Relaxed surfaces of Ti2NbAlB8 (P6/mmm)

Miller indices refer to the conventional cell with roughly a = 3.0 Å, c = 13.1 Å. A slab's termination, or an adsorbate's site, needn't be the most stable one. Unless it was free, the lattice is the bulk crystal's, which may come from another functional.

A (0001) slab (2 Al, 16 B, 2 Nb and 4 Ti atoms), relaxed in r2SCAN:
24
Lattice="3.0299 0 0 0 5.248 0 0 0 27.9168" pbc="T T F"
Al 0 0 7.545
B 0 1.743 9.023
B 0 3.505 9.023
B 1.515 0.877 9.094
B 1.515 4.371 9.094
Ti 1.515 2.624 10.621
Ti 0 0 10.693
B 1.515 0.878 12.249
B 0 1.751 12.243
B 0 3.497 12.243
B 1.515 4.37 12.249
Nb 0 0 13.964
Nb 1.515 2.624 13.953
B 1.515 0.873 15.674
B 0 1.746 15.668
B 0 3.501 15.668
B 1.515 4.375 15.674
Ti 1.515 2.624 17.224
Ti 0 0 17.296
B 0 1.747 18.823
B 0 3.501 18.823
B 1.515 0.881 18.894
B 1.515 4.367 18.894
Al 1.515 2.624 20.372

A (0001) slab (1 Al, 8 B, 1 Nb and 2 Ti atoms), relaxed in r2SCAN with the first 6 atoms held:
12
Lattice="3.0299 0 0 -1.515 2.624 0 0 0 26.3004" pbc="T T F"
Ti 0 0 10.703
B 1.515 0.875 12.256
B 0 1.749 12.256
Nb 0 0 13.958
B 1.515 0.875 15.661
B 0 1.749 15.661
Al 0 0 7.355
B 1.515 0.875 9.032
B 0 1.749 9.032
Ti 0 0 17.271
B 1.515 0.875 18.805
B 0 1.749 18.805
